Relaxed structures from a DFT study of an adlayer of CH3O on Ru(10-11)

They can include metastable forms and reference structures, such as a clean host or a free molecule. Learned potentials proposed many of the starting structures, and made any amorphous part.

A slab (C8H24O8Ru56), relaxed in rev-vdW-DF2 with the first 28 atoms held:
96
Lattice="9.7555 0 0 -4.8777 9.4871 0 0 0 25" pbc="T T F"
Ru 3.493 0 6
Ru 8.371 1.355 6
Ru 3.493 2.711 6
Ru -1.385 4.066 6
Ru 3.493 5.421 6
Ru -1.385 6.777 6
Ru 3.493 8.132 6
Ru 0.866 0 6.343
Ru 5.743 1.355 6.343
Ru 0.866 2.711 6.343
Ru 5.744 4.066 6.343
Ru 0.866 5.421 6.343
Ru 5.744 6.777 6.343
Ru 0.866 8.132 6.343
Ru 7.241 0 8.058
Ru 2.363 1.355 8.058
Ru 7.241 2.711 8.058
Ru 2.363 4.066 8.058
Ru -2.515 5.421 8.058
Ru 2.363 6.777 8.058
Ru -2.515 8.132 8.058
Ru 4.614 0 8.401
Ru -0.264 1.355 8.401
Ru 4.614 2.711 8.401
Ru -0.264 4.066 8.401
Ru 4.614 5.421 8.401
Ru -0.264 6.777 8.401
Ru 4.614 8.132 8.401
Ru 1.227 0.008 10.134
Ru 6.085 1.369 10.132
Ru 6.105 4.079 10.104
Ru 6.119 6.76 10.128
Ru 1.236 2.726 10.182
Ru 1.221 5.423 10.188
Ru 1.226 8.118 10.17
Ru 3.476 1.39 10.48
Ru 8.335 2.696 10.47
Ru 3.458 4.074 10.485
Ru -1.409 5.428 10.478
Ru 3.514 6.766 10.504
Ru -1.411 8.146 10.464
Ru 3.479 9.461 10.467
Ru 4.975 0.009 12.087
Ru 0.109 1.363 12.083
Ru 5.057 2.708 12.133
Ru 0.085 4.039 12.137
Ru 5.073 5.413 12.131
Ru 0.123 6.788 12.123
Ru 5.046 8.132 12.111
Ru 7.255 1.312 12.404
Ru 2.372 0.025 12.493
Ru 7.29 4.052 12.518
Ru 2.407 2.711 12.551
Ru 2.379 5.42 12.567
Ru -2.442 6.835 12.584
Ru 2.4 8.164 12.553
O 5.597 4.093 13.785
O -0.842 7.127 13.937
O -3.529 8.187 13.863
O -0.967 3.965 13.986
O 7.546 0.111 14.112
O 2.56 1.31 14.122
O 2.749 4.063 14.089
O 2.37 6.804 14.123
H 4.615 1.543 14.367
H -0.247 2.084 14.585
H 4.354 6.365 14.591
C -0.938 2.888 14.912
H 0.845 9.006 14.95
C 3.701 1.321 14.957
H 7.821 2.442 15.016
C 3.459 6.833 15.034
C 6.653 0.043 15.217
C 5.638 4.181 15.202
H 1.063 4.664 15.165
C 1.944 4.021 15.266
C -0.649 6.641 15.255
H 3.696 7.875 15.271
C -3.634 8.439 15.264
H 3.828 0.332 15.428
H 1.622 2.988 15.45
H -0.999 5.603 15.356
H -4.386 9.226 15.435
H 6.279 5.029 15.501
H 0.426 6.69 15.493
H 6.403 1.058 15.567
H 6.053 3.252 15.625
H 4.621 4.322 15.587
H -2.665 8.777 15.648
H 3.584 2.08 15.749
H 5.833 7.514 15.786
H -0.613 3.267 15.901
H 3.175 6.305 15.96
H -1.195 7.287 15.966
H 2.549 4.359 16.128
H 2.256 8.993 16.056

A slab (C9H27O9Ru56), relaxed in rev-vdW-DF2 with the first 28 atoms held:
101
Lattice="9.7555 0 0 -4.8777 9.4871 0 0 0 25" pbc="T T F"
Ru 3.493 0 6
Ru 8.371 1.355 6
Ru 3.493 2.711 6
Ru -1.385 4.066 6
Ru 3.493 5.421 6
Ru -1.385 6.777 6
Ru 3.493 8.132 6
Ru 0.866 0 6.343
Ru 5.743 1.355 6.343
Ru 0.866 2.711 6.343
Ru 5.744 4.066 6.343
Ru 0.866 5.421 6.343
Ru 5.744 6.777 6.343
Ru 0.866 8.132 6.343
Ru 7.241 0 8.058
Ru 2.363 1.355 8.058
Ru 7.241 2.711 8.058
Ru 2.363 4.066 8.058
Ru -2.515 5.421 8.058
Ru 2.363 6.777 8.058
Ru -2.515 8.132 8.058
Ru 4.614 0 8.401
Ru -0.264 1.355 8.401
Ru 4.614 2.711 8.401
Ru -0.264 4.066 8.401
Ru 4.614 5.421 8.401
Ru -0.264 6.777 8.401
Ru 4.614 8.132 8.401
Ru 1.205 2.736 10.123
Ru 6.083 4.054 10.124
Ru 1.19 8.139 10.113
Ru 1.22 0.006 10.158
Ru 6.112 1.363 10.166
Ru 1.235 5.428 10.165
Ru 6.098 6.784 10.157
Ru 8.335 0.02 10.495
Ru 3.489 1.339 10.481
Ru 8.336 2.712 10.493
Ru 3.458 4.081 10.496
Ru -1.392 5.451 10.483
Ru 3.458 6.769 10.492
Ru -1.439 8.138 10.499
Ru 5.058 0.003 12.116
Ru 0.164 1.377 12.083
Ru 5.01 2.698 12.132
Ru 0.132 4.092 12.13
Ru 5.042 5.414 12.084
Ru 0.185 6.787 12.119
Ru 4.955 8.136 12.132
Ru 2.387 0.025 12.487
Ru 7.304 1.415 12.534
Ru 2.395 2.716 12.537
Ru 7.267 4.08 12.534
Ru 2.428 5.381 12.533
Ru -2.489 6.771 12.487
Ru 2.416 8.14 12.548
O 1.27 1.423 13.842
O 6.149 5.379 13.842
O 0.686 8.139 13.761
O -0.888 4.018 13.949
O 3.99 2.779 13.953
O -2.021 8.143 13.984
O 3.878 8.162 14
O 7.27 1.252 14.494
O 2.405 5.545 14.494
H 3.393 0.949 14.76
H -1.478 5.849 14.757
H 5.11 1.338 14.923
C 4.104 1.766 14.945
C -0.772 5.028 14.942
H 0.236 5.452 14.923
H -3.829 8.151 14.97
C 0.716 1.563 15.152
H 0.185 2.52 15.189
H 5.066 4.276 15.187
C 5.597 5.234 15.152
C -2.762 8.145 15.191
C 0.586 8.137 15.184
H 0.007 0.748 15.324
H 6.777 3.107 15.3
H 1.889 3.695 15.299
H 4.886 6.048 15.328
C 3.631 8.143 15.393
H -0.467 8.13 15.468
C 7.215 2.139 15.576
C 2.341 4.657 15.575
H 1.085 7.242 15.574
H 1.072 9.039 15.575
H 3.073 7.233 15.655
H 3.063 9.041 15.673
H -2.51 7.252 15.787
H -2.5 9.032 15.791
H 1.521 1.542 15.904
H 3.903 2.21 15.94
H -0.976 4.585 15.937
H 6.402 5.255 15.903
H 8.216 2.332 15.998
H 3.34 4.449 15.994
H 4.568 8.144 15.97
H 6.601 1.7 16.391
H 1.734 5.103 16.392

A slab (C9H27O9Ru56), relaxed in rev-vdW-DF2 with the first 28 atoms held:
101
Lattice="9.7555 0 0 -4.8777 9.4871 0 0 0 25" pbc="T T F"
Ru 3.493 0 6
Ru 8.371 1.355 6
Ru 3.493 2.711 6
Ru -1.385 4.066 6
Ru 3.493 5.421 6
Ru -1.385 6.777 6
Ru 3.493 8.132 6
Ru 0.866 0 6.343
Ru 5.743 1.355 6.343
Ru 0.866 2.711 6.343
Ru 5.744 4.066 6.343
Ru 0.866 5.421 6.343
Ru 5.744 6.777 6.343
Ru 0.866 8.132 6.343
Ru 7.241 0 8.058
Ru 2.363 1.355 8.058
Ru 7.241 2.711 8.058
Ru 2.363 4.066 8.058
Ru -2.515 5.421 8.058
Ru 2.363 6.777 8.058
Ru -2.515 8.132 8.058
Ru 4.614 0 8.401
Ru -0.264 1.355 8.401
Ru 4.614 2.711 8.401
Ru -0.264 4.066 8.401
Ru 4.614 5.421 8.401
Ru -0.264 6.777 8.401
Ru 4.614 8.132 8.401
Ru 6.097 1.359 10.104
Ru 6.106 4.063 10.126
Ru 1.2 5.434 10.123
Ru 1.22 8.149 10.139
Ru 1.209 0.016 10.197
Ru 1.202 2.704 10.173
Ru 6.098 6.797 10.153
Ru 3.447 1.36 10.482
Ru 8.327 2.72 10.472
Ru 3.5 4.059 10.484
Ru -1.395 5.476 10.487
Ru 3.47 6.745 10.48
Ru -1.402 8.158 10.511
Ru 3.459 9.482 10.482
Ru 5.058 0.029 12.11
Ru 5.056 2.709 12.121
Ru 0.096 4.072 12.084
Ru 5.042 5.407 12.107
Ru 4.957 8.137 12.108
Ru 0.069 1.37 12.153
Ru 0.178 6.797 12.163
Ru 2.394 5.374 12.38
Ru 7.259 1.371 12.545
Ru 2.385 2.75 12.524
Ru 7.295 4.121 12.542
Ru -2.485 6.798 12.516
Ru 2.371 0.013 12.552
Ru 2.409 8.056 12.585
O 5.515 1.387 13.782
O -0.818 3.954 13.893
O 6.266 5.389 13.884
O 4.038 7.701 13.924
O 8.649 1.237 14.038
O 0.971 7.663 14.028
O 2.64 1.415 14.073
O 2.336 4.206 14.103
O -2.548 8.127 14.139
H 4.342 3.897 14.545
H -0.767 5.865 14.668
H -0.707 8.671 14.945
C 3.396 4.176 15.037
C -0.515 4.829 14.95
H 0.986 0.71 15.119
H 1.191 2.485 15.084
C 5.328 1.391 15.191
C 1.716 1.524 15.153
H 7.662 2.677 15.184
H 0.562 4.765 15.155
C 4.352 8.106 15.241
C -1.68 8.275 15.248
C 8.347 1.828 15.289
C 6.191 5.379 15.309
H 2.046 6.389 15.29
C 1.373 7.257 15.324
H 5.445 8.168 15.335
H 4.257 1.345 15.4
H 3.507 5.172 15.492
H 3.91 9.072 15.491
H 5.836 0.521 15.633
H 5.741 2.312 15.628
H 5.284 5.891 15.633
H 6.179 4.342 15.678
H -2.701 5.896 15.736
H -1.525 7.301 15.736
H -0.504 2.19 15.798
H 3.174 3.453 15.84
H 1.889 8.093 15.821
H 7.872 1.079 15.949
H -1.073 4.532 15.858
H 0.495 6.998 15.935
H 3.978 7.357 15.962
H -2.148 8.937 15.995
H 2.269 1.487 16.112

A slab (C9H27O9Ru56), relaxed in rev-vdW-DF2 with the first 28 atoms held:
101
Lattice="9.7555 0 0 -4.8777 9.4871 0 0 0 25" pbc="T T F"
Ru 3.493 0 6
Ru 8.371 1.355 6
Ru 3.493 2.711 6
Ru -1.385 4.066 6
Ru 3.493 5.421 6
Ru -1.385 6.777 6
Ru 3.493 8.132 6
Ru 0.866 0 6.343
Ru 5.743 1.355 6.343
Ru 0.866 2.711 6.343
Ru 5.744 4.066 6.343
Ru 0.866 5.421 6.343
Ru 5.744 6.777 6.343
Ru 0.866 8.132 6.343
Ru 7.241 0 8.058
Ru 2.363 1.355 8.058
Ru 7.241 2.711 8.058
Ru 2.363 4.066 8.058
Ru -2.515 5.421 8.058
Ru 2.363 6.777 8.058
Ru -2.515 8.132 8.058
Ru 4.614 0 8.401
Ru -0.264 1.355 8.401
Ru 4.614 2.711 8.401
Ru -0.264 4.066 8.401
Ru 4.614 5.421 8.401
Ru -0.264 6.777 8.401
Ru 4.614 8.132 8.401
Ru 1.209 0.011 10.136
Ru 6.098 1.38 10.112
Ru 6.08 6.771 10.101
Ru 1.214 8.121 10.14
Ru 1.211 2.722 10.188
Ru 6.123 4.074 10.151
Ru 1.213 5.413 10.191
Ru 3.501 1.384 10.492
Ru 8.341 2.702 10.485
Ru 3.492 4.071 10.496
Ru -1.417 5.44 10.485
Ru 3.444 6.768 10.487
Ru -1.416 8.171 10.475
Ru 3.474 9.456 10.476
Ru 5.034 0.01 12.073
Ru 0.09 1.345 12.132
Ru 0.111 4.066 12.128
Ru 5.076 5.437 12.111
Ru 0.068 6.773 12.135
Ru 5.054 8.139 12.109
Ru 5.084 2.742 12.166
Ru 2.389 0.028 12.405
Ru 2.396 8.098 12.427
Ru 7.265 1.27 12.531
Ru -2.482 6.841 12.529
Ru 2.399 2.684 12.584
Ru 7.3 4.027 12.613
Ru 2.399 5.399 12.557
O 5.56 6.782 13.789
O 6.014 0.129 13.883
O 8.785 1.297 13.959
O -0.816 4.249 13.965
O 2.759 6.83 14.042
O -1.022 7.177 13.969
O 2.748 1.191 14.064
O 5.893 3.591 14.068
O 2.34 4.043 14.135
H 4.758 9.041 14.684
C 8.857 0.279 14.945
H 1.062 7.515 15.008
H 3.025 9.236 15.03
C 5.352 0.358 15.122
H 4.82 1.313 15.081
H 3.771 3.051 15.232
C -0.393 3.773 15.231
C 3.235 4.003 15.236
H 3.965 4.816 15.174
C 5.425 6.788 15.202
C 1.939 6.895 15.198
C 2.137 1.071 15.338
H -0.556 2.697 15.33
H 0.678 3.985 15.324
H -1.982 5.894 15.296
C -1.259 6.717 15.284
H -0.265 9.05 15.281
H 1.275 1.743 15.436
H 7.044 2.402 15.358
C 6.346 3.252 15.366
H 1.809 0.034 15.498
H 1.61 5.889 15.49
H 4.375 6.95 15.459
H 5.757 5.826 15.617
H -3.721 7.592 15.64
H 6.862 4.118 15.808
H -0.34 6.36 15.759
H 6.088 0.361 15.945
H 9.098 0.736 15.926
H -1.655 7.552 15.894
H 5.496 3.01 16.023
H -0.929 4.292 16.04
H 2.516 7.332 16.037
H 2.872 1.318 16.127
H 2.659 4.087 16.178

A slab (C9H27O9Ru56), relaxed in rev-vdW-DF2 with the first 28 atoms held:
101
Lattice="9.7555 0 0 -4.8777 9.4871 0 0 0 25" pbc="T T F"
Ru 3.493 0 6
Ru 8.371 1.355 6
Ru 3.493 2.711 6
Ru -1.385 4.066 6
Ru 3.493 5.421 6
Ru -1.385 6.777 6
Ru 3.493 8.132 6
Ru 0.866 0 6.343
Ru 5.743 1.355 6.343
Ru 0.866 2.711 6.343
Ru 5.744 4.066 6.343
Ru 0.866 5.421 6.343
Ru 5.744 6.777 6.343
Ru 0.866 8.132 6.343
Ru 7.241 0 8.058
Ru 2.363 1.355 8.058
Ru 7.241 2.711 8.058
Ru 2.363 4.066 8.058
Ru -2.515 5.421 8.058
Ru 2.363 6.777 8.058
Ru -2.515 8.132 8.058
Ru 4.614 0 8.401
Ru -0.264 1.355 8.401
Ru 4.614 2.711 8.401
Ru -0.264 4.066 8.401
Ru 4.614 5.421 8.401
Ru -0.264 6.777 8.401
Ru 4.614 8.132 8.401
Ru 6.096 1.352 10.125
Ru 1.217 2.707 10.148
Ru 6.085 4.078 10.139
Ru 1.203 5.436 10.101
Ru 1.245 8.134 10.148
Ru 1.21 0.008 10.183
Ru 6.091 6.792 10.185
Ru 8.335 0.025 10.476
Ru 3.502 1.344 10.5
Ru -1.402 2.756 10.483
Ru 3.467 4.041 10.484
Ru -1.437 5.439 10.479
Ru 3.463 6.771 10.475
Ru -1.393 8.135 10.489
Ru 0.072 1.376 12.139
Ru 5.032 2.715 12.117
Ru 0.178 4.066 12.114
Ru 4.942 5.414 12.137
Ru 0.182 6.772 12.11
Ru 4.996 8.144 12.1
Ru 0.198 9.473 12.158
Ru 2.388 2.693 12.428
Ru 7.281 4.127 12.405
Ru 2.385 5.39 12.521
Ru 2.4 0.033 12.577
Ru 7.25 1.474 12.56
Ru -2.482 6.79 12.555
Ru 2.4 8.166 12.576
O 0.674 5.364 13.79
O 4.037 8.176 13.877
O 8.764 1.341 13.984
O 5.962 2.482 13.964
O 3.86 5.527 13.97
O 0.994 8.467 14.049
O 2.706 1.494 14.089
O -2.162 5.354 14.056
O -2.543 8.148 14.125
H -0.148 3.071 14.734
H 3.213 3.78 14.889
H 4.91 1.01 14.969
C -0.928 2.345 14.984
H 7.875 2.881 15.068
C 3.648 4.763 15.134
H 5.937 5.993 15.14
H -0.928 7.312 15.128
C 5.425 1.955 15.168
C 0.536 5.286 15.201
C 6.807 5.334 15.236
C -1.657 8.122 15.233
C 4.443 8.149 15.223
H 5.535 8.07 15.244
H 1.177 0.802 15.33
C 2.036 1.486 15.341
H -1.116 9.069 15.294
H 6.471 4.306 15.429
H -0.522 5.162 15.448
C 1.497 8.624 15.363
H 2.194 9.469 15.435
H 1.683 2.496 15.591
H 4.702 2.655 15.597
H 1.097 4.428 15.597
H 4.586 4.614 15.68
H 0.918 6.203 15.667
H 2.034 7.712 15.659
H 4.146 9.075 15.741
H 2.966 5.308 15.807
H 4.012 7.284 15.753
H 6.241 1.804 15.895
H -0.693 1.875 15.959
H 2.739 1.172 16.134
H -2.34 5.666 16.099
H 0.673 8.779 16.081
H -2.245 7.984 16.161

A slab (C10H30O10Ru56), relaxed in rev-vdW-DF2 with the first 28 atoms held:
106
Lattice="9.7555 0 0 -4.8777 9.4871 0 0 0 25" pbc="T T F"
Ru 3.493 0 6
Ru 8.371 1.355 6
Ru 3.493 2.711 6
Ru -1.385 4.066 6
Ru 3.493 5.421 6
Ru -1.385 6.777 6
Ru 3.493 8.132 6
Ru 0.866 0 6.343
Ru 5.743 1.355 6.343
Ru 0.866 2.711 6.343
Ru 5.744 4.066 6.343
Ru 0.866 5.421 6.343
Ru 5.744 6.777 6.343
Ru 0.866 8.132 6.343
Ru 7.241 0 8.058
Ru 2.363 1.355 8.058
Ru 7.241 2.711 8.058
Ru 2.363 4.066 8.058
Ru -2.515 5.421 8.058
Ru 2.363 6.777 8.058
Ru -2.515 8.132 8.058
Ru 4.614 0 8.401
Ru -0.264 1.355 8.401
Ru 4.614 2.711 8.401
Ru -0.264 4.066 8.401
Ru 4.614 5.421 8.401
Ru -0.264 6.777 8.401
Ru 4.614 8.132 8.401
Ru 6.114 1.362 10.105
Ru 6.096 4.071 10.093
Ru 1.207 5.423 10.143
Ru 1.221 8.143 10.097
Ru 1.223 0.017 10.215
Ru 1.218 2.712 10.201
Ru 6.095 6.803 10.161
Ru 8.347 0.013 10.48
Ru 3.494 1.359 10.485
Ru 8.334 2.717 10.477
Ru 3.488 4.072 10.497
Ru -1.435 5.448 10.474
Ru 3.45 6.77 10.482
Ru -1.386 8.148 10.491
Ru 5.061 0.007 12.086
Ru 5.063 2.708 12.079
Ru 0.109 4.072 12.097
Ru 5.029 5.442 12.073
Ru 0.139 6.769 12.084
Ru 4.996 8.152 12.137
Ru 0.154 1.37 12.171
Ru 7.261 4.044 12.497
Ru 2.351 5.475 12.505
Ru -2.511 6.773 12.535
Ru 2.414 8.141 12.481
Ru 2.442 0.005 12.6
Ru 7.302 1.32 12.562
Ru 2.432 2.715 12.561
O 5.986 2.837 13.915
O -0.998 4.039 13.88
O 6.056 5.663 13.886
O 0.877 6.086 13.904
O 3.885 7.801 13.938
O 1.259 9.472 13.881
O 8.822 1.301 14.001
O 2.955 4.213 14.005
O 2.84 1.383 14.114
O -1.904 8.089 14.114
H -1.304 5.872 14.782
H 4.879 4.162 15.017
C -1.19 4.813 15.032
H 0.148 7.632 14.977
C 5.337 3.191 15.123
C 5.64 6.148 15.149
C 0.936 6.889 15.059
C 5.781 0.348 15.215
H 1.203 0.659 15.166
H 4.737 0.672 15.208
C 1.958 1.449 15.222
H 1.431 2.401 15.216
H 5.76 7.22 15.183
H 1.905 7.376 15.155
C 3.864 8.389 15.221
C 8.72 1.901 15.276
H 4.538 2.475 15.343
C 2.511 4.405 15.335
H 4.584 5.915 15.303
H 3.042 9.09 15.329
H 7.757 2.405 15.389
H -0.26 2.647 15.447
H 1.422 4.303 15.429
H 4.795 8.933 15.422
C -2.009 8.178 15.525
H 6.418 1.16 15.563
H -2.091 4.463 15.556
H -0.343 4.688 15.724
H 2.79 5.414 15.67
H -2.999 8.483 15.889
H -1.289 8.914 15.905
H 1.027 8.998 15.914
H 6.057 3.201 15.962
H 2.999 3.681 16.006
H 6.237 5.688 15.955
H 0.761 6.286 15.969
H -1.774 7.209 15.99
H 3.757 7.607 16
H 8.81 1.14 16.073
H 2.528 1.36 16.167

A slab (C10H30O10Ru56), relaxed in rev-vdW-DF2 with the first 28 atoms held:
106
Lattice="9.7555 0 0 -4.8777 9.4871 0 0 0 25" pbc="T T F"
Ru 3.493 0 6
Ru 8.371 1.355 6
Ru 3.493 2.711 6
Ru -1.385 4.066 6
Ru 3.493 5.421 6
Ru -1.385 6.777 6
Ru 3.493 8.132 6
Ru 0.866 0 6.343
Ru 5.743 1.355 6.343
Ru 0.866 2.711 6.343
Ru 5.744 4.066 6.343
Ru 0.866 5.421 6.343
Ru 5.744 6.777 6.343
Ru 0.866 8.132 6.343
Ru 7.241 0 8.058
Ru 2.363 1.355 8.058
Ru 7.241 2.711 8.058
Ru 2.363 4.066 8.058
Ru -2.515 5.421 8.058
Ru 2.363 6.777 8.058
Ru -2.515 8.132 8.058
Ru 4.614 0 8.401
Ru -0.264 1.355 8.401
Ru 4.614 2.711 8.401
Ru -0.264 4.066 8.401
Ru 4.614 5.421 8.401
Ru -0.264 6.777 8.401
Ru 4.614 8.132 8.401
Ru 6.111 1.362 10.108
Ru 6.098 4.073 10.097
Ru 1.218 8.139 10.102
Ru 1.214 0.016 10.191
Ru 1.216 2.711 10.196
Ru 1.212 5.422 10.152
Ru 6.086 6.793 10.155
Ru 8.344 0.011 10.479
Ru 3.497 1.356 10.483
Ru 8.334 2.716 10.472
Ru 3.49 4.064 10.503
Ru -1.424 5.455 10.473
Ru 3.446 6.765 10.49
Ru -1.383 8.146 10.498
Ru 5.061 0.003 12.1
Ru 5.064 2.707 12.087
Ru 0.106 4.075 12.092
Ru 5.023 5.439 12.094
Ru 0.145 6.782 12.128
Ru 4.989 8.15 12.124
Ru 0.134 1.377 12.16
Ru 2.422 0.03 12.533
Ru 7.26 4.049 12.501
Ru 2.35 5.461 12.512
Ru -2.526 6.751 12.514
Ru 2.423 8.135 12.47
Ru 7.294 1.311 12.565
Ru 2.424 2.673 12.562
O 6.109 0.042 13.916
O 6.003 2.895 13.92
O -0.968 4.043 13.865
O 6.051 5.734 13.939
O 3.895 7.813 13.942
O 8.821 1.322 13.988
O 2.963 4.121 13.976
O 0.995 6.092 13.964
O 2.786 1.312 14.143
O -2.403 8.114 14.061
H -1.209 5.884 14.738
H -0.452 7.898 14.666
H 4.892 4.247 14.988
C -1.102 4.837 15.011
H 1.471 7.807 14.999
C 5.414 3.314 15.137
C 1.431 6.736 15.142
C -1.441 8.077 15.09
C 5.731 0.447 15.235
H 4.729 0.876 15.182
C 5.725 6.232 15.227
C 3.871 8.44 15.207
H 1.447 0.191 15.261
C 1.956 1.159 15.287
H 1.214 1.948 15.33
C 8.716 1.927 15.26
C 2.538 4.054 15.323
H 5.913 7.304 15.286
H 3.024 9.113 15.304
H 7.75 2.425 15.37
H -0.273 2.686 15.423
H 1.447 4.13 15.419
H 4.666 6.043 15.432
H 2.439 6.415 15.398
H 4.787 9.012 15.373
H 4.686 2.576 15.48
H 6.441 1.179 15.619
H -1.986 4.511 15.578
H -1.438 9.017 15.642
H -0.228 4.722 15.671
H 2.881 3.119 15.765
H -1.698 7.285 15.812
H 6.186 3.428 15.919
H 3.009 4.855 15.911
H 0.84 9.084 15.933
H 6.33 5.718 15.991
H 0.757 6.489 15.984
H 3.796 7.685 16.012
H 8.817 1.171 16.06
H 2.571 1.21 16.208

A slab (C10H30O10Ru56), relaxed in rev-vdW-DF2 with the first 28 atoms held:
106
Lattice="9.7555 0 0 -4.8777 9.4871 0 0 0 25" pbc="T T F"
Ru 3.493 0 6
Ru 8.371 1.355 6
Ru 3.493 2.711 6
Ru -1.385 4.066 6
Ru 3.493 5.421 6
Ru -1.385 6.777 6
Ru 3.493 8.132 6
Ru 0.866 0 6.343
Ru 5.743 1.355 6.343
Ru 0.866 2.711 6.343
Ru 5.744 4.066 6.343
Ru 0.866 5.421 6.343
Ru 5.744 6.777 6.343
Ru 0.866 8.132 6.343
Ru 7.241 0 8.058
Ru 2.363 1.355 8.058
Ru 7.241 2.711 8.058
Ru 2.363 4.066 8.058
Ru -2.515 5.421 8.058
Ru 2.363 6.777 8.058
Ru -2.515 8.132 8.058
Ru 4.614 0 8.401
Ru -0.264 1.355 8.401
Ru 4.614 2.711 8.401
Ru -0.264 4.066 8.401
Ru 4.614 5.421 8.401
Ru -0.264 6.777 8.401
Ru 4.614 8.132 8.401
Ru 6.111 1.358 10.109
Ru 6.093 4.076 10.088
Ru 6.082 6.796 10.138
Ru 1.22 8.144 10.132
Ru 1.212 0.012 10.178
Ru 1.221 2.706 10.192
Ru 1.211 5.426 10.165
Ru 8.337 0.011 10.477
Ru 3.501 1.343 10.488
Ru 8.338 2.729 10.468
Ru 3.478 4.055 10.502
Ru -1.423 5.455 10.477
Ru 3.444 6.756 10.477
Ru -1.389 8.143 10.515
Ru 5.074 0.01 12.143
Ru 0.137 1.357 12.131
Ru 5.064 2.699 12.063
Ru 0.127 4.067 12.104
Ru 5 5.438 12.064
Ru 0.155 6.78 12.141
Ru 4.959 8.134 12.099
Ru 7.315 1.409 12.514
Ru 7.265 4.113 12.506
Ru 2.354 5.471 12.535
Ru -2.538 6.778 12.47
Ru 2.396 0.035 12.556
Ru 2.429 2.665 12.568
Ru 2.407 8.192 12.556
O 6.109 2.675 13.843
O 8.86 1.197 13.935
O -0.979 4.025 13.872
O 3.104 4.126 13.922
O 6.113 5.541 13.864
O 3.961 7.706 13.916
O 1.005 6.066 14.037
O 1.085 9.006 14.013
O -2.567 8.112 14.072
O 2.75 1.323 14.193
H -0.653 7.526 14.47
H -1.254 5.759 14.97
C -1.486 8.013 14.977
H 0.035 2.591 15.136
C 5.458 2.882 15.086
H 5.026 3.873 15.075
C -1.101 4.689 15.099
C -0.754 1.841 15.181
H 4.652 2.151 15.192
C 5.766 5.913 15.194
C 4.155 8.319 15.175
H 5.154 8.763 15.22
C 6.134 0.104 15.284
H 6.801 0.964 15.258
H 1.592 3.99 15.348
C 2.682 4.098 15.27
H 4.685 5.803 15.319
C 1.288 6.578 15.322
H -1.159 9 15.296
H 2.312 6.955 15.385
H 6.042 6.953 15.363
H 3.42 9.091 15.355
C 2.233 1.159 15.504
H 8.073 2.338 15.482
H 1.677 0.218 15.596
H 0.604 7.383 15.581
H 5.162 0.432 15.674
H -1.951 4.265 15.657
H -0.205 4.525 15.713
H 1.572 1.974 15.794
H 3.164 3.271 15.794
H 2.992 5.024 15.77
H 6.168 2.791 15.927
H 6.285 5.28 15.926
H -1.8 7.443 15.872
H -0.498 1.104 15.962
H 4.069 7.571 15.985
H 1.658 8.868 16.008
H 1.149 5.806 16.096
H 3.066 1.136 16.235

A slab (C10H30O10Ru56), relaxed in rev-vdW-DF2 with the first 28 atoms held:
106
Lattice="9.7555 0 0 -4.8777 9.4871 0 0 0 25" pbc="T T F"
Ru 3.493 0 6
Ru 8.371 1.355 6
Ru 3.493 2.711 6
Ru -1.385 4.066 6
Ru 3.493 5.421 6
Ru -1.385 6.777 6
Ru 3.493 8.132 6
Ru 0.866 0 6.343
Ru 5.743 1.355 6.343
Ru 0.866 2.711 6.343
Ru 5.744 4.066 6.343
Ru 0.866 5.421 6.343
Ru 5.744 6.777 6.343
Ru 0.866 8.132 6.343
Ru 7.241 0 8.058
Ru 2.363 1.355 8.058
Ru 7.241 2.711 8.058
Ru 2.363 4.066 8.058
Ru -2.515 5.421 8.058
Ru 2.363 6.777 8.058
Ru -2.515 8.132 8.058
Ru 4.614 0 8.401
Ru -0.264 1.355 8.401
Ru 4.614 2.711 8.401
Ru -0.264 4.066 8.401
Ru 4.614 5.421 8.401
Ru -0.264 6.777 8.401
Ru 4.614 8.132 8.401
Ru 6.117 1.361 10.117
Ru 6.102 4.071 10.102
Ru 1.216 5.417 10.141
Ru 1.226 8.141 10.104
Ru 1.212 0.019 10.195
Ru 1.216 2.706 10.194
Ru 6.093 6.794 10.155
Ru 8.339 0.005 10.482
Ru 3.501 1.36 10.487
Ru 8.336 2.713 10.465
Ru 3.493 4.067 10.5
Ru -1.418 5.456 10.469
Ru 3.459 6.76 10.48
Ru -1.385 8.158 10.491
Ru 5.063 0.005 12.109
Ru 5.062 2.709 12.106
Ru 0.099 4.083 12.089
Ru 5.041 5.444 12.104
Ru 0.123 6.784 12.089
Ru 4.992 8.158 12.122
Ru 0.121 1.39 12.159
Ru 2.422 0.035 12.534
Ru 7.254 4.027 12.499
Ru 2.377 5.418 12.481
Ru -2.519 6.748 12.517
Ru 2.419 8.05 12.52
Ru 7.281 1.283 12.559
Ru 2.418 2.683 12.567
O -0.943 4.091 13.853
O 1.373 6.704 13.868
O 6.063 0.138 13.951
O 8.781 1.421 13.99
O 5.968 3.01 13.956
O 2.921 4.113 13.995
O 6.034 5.833 13.969
O 3.932 7.932 13.955
O -2.313 8.111 14.044
O 2.752 1.314 14.143
H -0.72 5.983 14.585
H -0.367 7.959 14.693
C -0.992 4.984 14.924
H 4.806 4.367 14.978
H 4.665 1.085 15.123
C -1.374 8.081 15.094
C 5.65 0.62 15.223
C 5.449 3.519 15.168
C 5.703 6.384 15.229
C 3.884 8.598 15.199
H 1.515 0.117 15.289
C 1.942 1.124 15.295
H 1.138 1.852 15.33
C 8.646 2.034 15.255
H 7.723 2.614 15.31
C 2.488 4.014 15.335
C 1.587 6.818 15.271
H 5.89 7.457 15.252
H 2.968 9.18 15.289
H 4.736 9.262 15.311
H 1.393 4.013 15.419
H -2 5.004 15.351
H 4.647 6.192 15.448
H -0.285 2.719 15.469
H 2.622 6.552 15.484
H 6.378 1.335 15.608
H 1.432 7.846 15.59
H 4.857 2.758 15.687
H -0.304 4.658 15.726
H -1.423 9.006 15.67
H 2.886 3.097 15.772
H 6.276 3.809 15.839
H 0.915 6.161 15.833
H -1.619 7.258 15.785
H 2.9 4.84 15.93
H 6.307 5.908 16.023
H 3.905 7.874 16.034
H 0.7 9.289 15.956
H 8.633 1.277 16.061
H 2.556 1.233 16.211
